Relaxed structures from a DFT study of a free-standing 0.52 nm thick (100) film of TaAs (I41md); 3 atomic layers

They can include metastable forms, forms that only their symmetry keeps from distorting, and reference structures, such as a clean host or a free molecule. Many lattices were held, and may come from another functional.

A film (6 As and 6 Ta atoms), relaxed in PBEsol:
12
Lattice="3.4446 0 0 0 11.7187 0 0 0 18.4" pbc="T T F"
As 0 6.97 7.35
Ta 1.722 8.992 7.441
As 1.722 4.057 7.535
Ta 0 11.3 7.551
As 1.722 0.853 9.2
Ta 0 3.051 9.2
Ta 1.722 6.035 9.2
As 0 9.501 9.2
Ta 0 11.3 10.849
As 1.722 4.057 10.865
As 0 6.97 11.05
Ta 1.722 8.992 10.959

A film (6 As and 6 Ta atoms), relaxed in r2SCAN:
12
Lattice="3.4446 0 0 0 11.7187 0 0 0 18.4" pbc="T T F"
As 0 6.968 7.328
Ta 1.722 8.999 7.422
As 1.722 4.056 7.513
Ta 0 11.283 7.528
As 1.722 0.867 9.2
Ta 0 3.073 9.2
Ta 1.722 6.016 9.2
As 0 9.51 9.2
As 1.722 4.056 10.887
Ta 0 11.283 10.872
Ta 1.722 8.999 10.978
As 0 6.968 11.072
